Relaxed structures: Y5Sn3

Films of Y5Sn3 with (101) faces were cut to different thicknesses. Each has the bulk's composition, and bare surfaces. The in-plane lattice was held at the bulk's, and all atoms relaxed.

Y5Sn3 (I4/mcm), relaxed in r2SCAN:
{"group": "I4/mcm", "cell": {"a": 12.014, "c": 6.252}, "sites": [["Sn", "4a", 0, 0, 0.25], ["Sn", "8h", 0.1612, 0.3388, 0.5], ["Y", "4b", 0, 0.5, 0.25], ["Y", "16k", 0.0815, 0.2175, 0]]}

Y5Sn3 (I4/mcm), relaxed in PBEsol:
{"group": "I4/mcm", "cell": {"a": 11.927, "c": 6.072}, "sites": [["Sn", "4a", 0, 0, 0.25], ["Sn", "8h", 0.162, 0.338, 0.5], ["Y", "4b", 0, 0.5, 0.25], ["Y", "16k", 0.081, 0.2182, 0]]}

The (101) surface of Y5Sn3 (I4/mcm), 5.4 Å film, relaxed in r2SCAN:
16
Lattice="9.0516 -0.0201 0 -1.0592 8.9894 0 0 0 17.5352" pbc="T T F"
Y 6.671 6.588 6.658
Sn 0.351 7.635 7.106
Y -0.088 1.35 7.195
Sn 2.377 3.301 7.247
Y 5.39 3.177 7.409
Y 3.187 6.278 7.591
Sn 5.14 8.928 7.959
Y -0.093 4.681 8.634
Y 3.199 0.597 8.901
Sn 5.958 5.319 9.576
Y 7.911 7.969 9.944
Y 6.767 2.081 10.126
Sn 0.729 1.977 10.289
Y 3.194 3.928 10.34
Sn 1.695 6.632 10.43
Y 4.427 7.659 10.877

The (101) surface of Y5Sn3 (I4/mcm), 5.4 Å film, relaxed in PBEsol:
16
Lattice="8.9632 0.0004 0 -1.0286 8.9039 0 0 0 17.5352" pbc="T T F"
Y 6.661 6.532 6.708
Y -0.074 1.305 7.255
Sn 2.349 3.258 7.255
Sn 0.433 7.495 7.312
Y 5.374 3.173 7.42
Y 3.273 6.198 7.561
Sn 5.123 8.851 7.966
Y -0.129 4.582 8.626
Y 3.217 0.654 8.909
Sn 5.899 5.29 9.569
Y 7.749 7.942 9.974
Y 6.677 2.063 10.115
Sn 1.626 6.646 10.223
Sn 0.738 1.978 10.28
Y 3.162 3.931 10.28
Y 4.361 7.608 10.827

The (101) surface of Y5Sn3 (I4/mcm), 8.1 Å film, relaxed in r2SCAN:
24
Lattice="9.0516 -0.0201 0 -1.0592 8.9894 0 0 0 20.2412" pbc="T T F"
Y 6.692 6.633 6.757
Y 5.465 3.153 7.181
Sn 2.456 3.265 7.154
Sn 0.463 7.616 7.293
Y 0.016 1.364 7.389
Y 3.315 6.317 7.53
Sn 5.107 8.97 7.983
Y -0.088 4.619 8.301
Y 3.209 0.676 9.082
Sn 6.009 5.21 9.6
Y 7.694 7.954 10.016
Y 6.601 2.166 10.121
Sn 1.556 6.684 10.121
Y 3.173 3.937 10.226
Sn 0.641 1.948 10.642
Y 4.451 7.615 11.159
Y -0.306 4.813 11.94
Sn 4.479 1.484 12.258
Y 0.99 8.389 12.711
Y 5.5 4.523 12.852
Sn 2.608 5.704 12.948
Y 7.711 1.152 13.06
Sn 7.108 7.165 13.088
Y 1.976 2.79 13.485

The (101) surface of Y5Sn3 (I4/mcm), 8.1 Å film, relaxed in PBEsol:
24
Lattice="8.9632 0.0004 0 -1.0286 8.9039 0 0 0 20.2412" pbc="T T F"
Y 6.658 6.568 6.837
Sn 2.45 3.224 7.199
Y 5.436 3.122 7.262
Sn 0.499 7.53 7.334
Y 0.021 1.333 7.442
Y 3.321 6.259 7.587
Sn 5.079 8.882 8.016
Y -0.071 4.56 8.352
Y 3.188 0.667 9.095
Sn 5.972 5.193 9.617
Y 7.639 7.915 10.009
Y 6.531 2.15 10.121
Sn 1.553 6.622 10.121
Y 3.167 3.912 10.233
Sn 0.655 1.944 10.624
Y 4.413 7.563 11.146
Y -0.309 4.772 11.889
Sn 4.422 1.48 12.225
Y 0.99 8.337 12.655
Y 5.439 4.493 12.8
Sn 2.576 5.679 12.907
Y 7.622 1.173 12.979
Sn 7.038 7.123 13.042
Y 1.942 2.783 13.405

The (101) surface of Y5Sn3 (I4/mcm), 10.8 Å film, relaxed in r2SCAN:
32
Lattice="9.0516 -0.0201 0 -1.0592 8.9894 0 0 0 22.9472" pbc="T T F"
Y 6.623 6.615 6.733
Sn 2.38 3.263 7.13
Y 5.382 3.166 7.185
Sn 0.362 7.619 7.221
Y -0.065 1.338 7.269
Y 3.202 6.292 7.467
Sn 5.033 8.946 7.918
Y -0.13 4.597 8.354
Y 3.132 0.669 8.973
Sn 5.989 5.198 9.603
Y 6.595 2.146 10.017
Y 7.655 7.922 10.019
Sn 1.51 6.674 10.121
Y 3.14 3.887 10.277
Sn 0.628 1.973 10.609
Y 4.402 7.595 10.936
Y -0.273 4.817 12.012
Sn 4.56 1.449 12.338
Y 0.99 8.524 12.67
Sn 2.619 5.738 12.826
Y 7.645 1.256 12.93
Y 5.526 4.47 12.928
Sn 7.192 7.194 13.345
Y 2.057 2.753 13.974
Y 4.26 7.815 14.594
Sn 8.148 3.446 15.029
Y 0.927 6.12 15.48
Y 5.254 2.084 15.678
Sn 3.767 4.793 15.726
Sn 2.808 0.159 15.817
Y 8.858 0.236 15.762
Y 6.558 5.776 16.214

The (101) surface of Y5Sn3 (I4/mcm), 10.8 Å film, relaxed in PBEsol:
32
Lattice="8.9632 0.0004 0 -1.0286 8.9039 0 0 0 22.9472" pbc="T T F"
Y 6.615 6.552 6.829
Sn 2.403 3.215 7.204
Y 5.387 3.125 7.274
Sn 0.428 7.512 7.328
Y -0.032 1.297 7.368
Y 3.25 6.22 7.558
Sn 5.029 8.853 7.984
Y -0.101 4.519 8.429
Y 3.137 0.658 9.037
Sn 5.953 5.161 9.633
Y 6.532 2.126 10.06
Sn 1.517 6.61 10.13
Y 7.603 7.865 10.055
Y 3.134 3.859 10.308
Sn 0.653 1.958 10.62
Y 4.376 7.534 10.958
Y -0.259 4.772 11.989
Sn 4.492 1.445 12.327
Y 0.983 8.447 12.639
Sn 2.6 5.696 12.817
Y 7.577 1.277 12.887
Y 5.477 4.442 12.892
Sn 7.127 7.145 13.314
Y 2.008 2.745 13.91
Y 4.218 7.787 14.518
Sn 8.051 3.454 14.963
Y 0.867 6.086 15.389
Y 5.177 2.105 15.579
Sn 3.689 4.794 15.619
Sn 2.743 0.188 15.744
Y 8.722 0.278 15.674
Y 6.465 5.754 16.118

The (101) surface of Y5Sn3 (I4/mcm), 13.5 Å film, relaxed in r2SCAN:
40
Lattice="9.0516 -0.0201 0 -1.0592 8.9894 0 0 0 25.6532" pbc="T T F"
Y 6.645 6.671 6.668
Sn 2.402 3.309 7.103
Y 5.403 3.198 7.165
Sn 0.392 7.664 7.211
Y -0.043 1.387 7.255
Y 3.24 6.338 7.459
Sn 6.114 -0.011 7.892
Y -0.126 4.653 8.283
Y 3.161 0.711 8.976
Sn 6.01 5.232 9.573
Y 6.594 2.173 10
Y 7.661 7.964 9.959
Sn 1.512 6.719 10.079
Y 3.153 3.953 10.227
Sn 0.644 2.013 10.57
Y 4.433 7.598 10.965
Y -0.314 4.843 11.921
Sn 4.549 1.437 12.314
Y 0.996 8.518 12.665
Y 7.636 1.232 12.827
Sn 2.598 5.757 12.827
Y 5.525 4.482 12.988
Sn 7.135 7.179 13.339
Y 2.025 2.759 13.732
Y 4.217 7.79 14.688
Sn 8.155 3.365 15.083
Y 0.743 6.101 15.427
Sn 3.679 4.788 15.574
Y 8.691 0.305 15.654
Y 5.269 2.05 15.694
Sn 2.745 0.096 16.081
Y 6.574 5.716 16.677
Y 1.815 2.923 17.37
Sn 5.517 8.566 17.761
Y 3.102 6.46 18.194
Y 7.613 2.611 18.399
Sn 4.746 3.784 18.442
Sn 0.19 5.281 18.55
Y -0.265 8.249 18.488
Y 4.101 0.892 18.985

The (101) surface of Y5Sn3 (I4/mcm), 13.5 Å film, relaxed in PBEsol:
40
Lattice="8.9632 0.0004 0 -1.0286 8.9039 0 0 0 25.6532" pbc="T T F"
Y 6.651 6.57 6.833
Sn 2.44 3.23 7.221
Y 5.427 3.127 7.293
Y 0.005 1.325 7.405
Sn 0.479 7.537 7.351
Y 3.299 6.239 7.581
Sn 5.066 8.863 8.002
Y -0.079 4.553 8.394
Y 3.189 0.675 9.079
Sn 5.992 5.172 9.651
Y 7.638 7.886 10.035
Y 6.566 2.134 10.077
Sn 1.54 6.633 10.127
Y 3.171 3.898 10.293
Sn 0.692 1.977 10.622
Y 4.427 7.521 11.017
Y -0.292 4.778 11.941
Sn 4.5 1.422 12.331
Y 0.998 8.436 12.672
Y 7.571 1.246 12.827
Sn 2.585 5.708 12.827
Y 5.477 4.445 12.981
Sn 7.07 7.119 13.322
Y 1.991 2.744 13.713
Y 4.174 7.746 14.636
Sn 8.059 3.4 15.031
Y 0.72 6.083 15.361
Sn 3.624 4.777 15.527
Y 8.569 0.349 15.576
Y 5.197 2.074 15.618
Sn 2.689 0.127 16.002
Y 6.479 5.73 16.574
Y 1.743 2.929 17.259
Sn 5.434 8.535 17.651
Y 3.03 6.479 18.072
Y 7.49 2.643 18.249
Sn 4.644 3.826 18.302
Sn 0.14 5.28 18.433
Y -0.306 8.235 18.36
Y 4.003 0.943 18.82
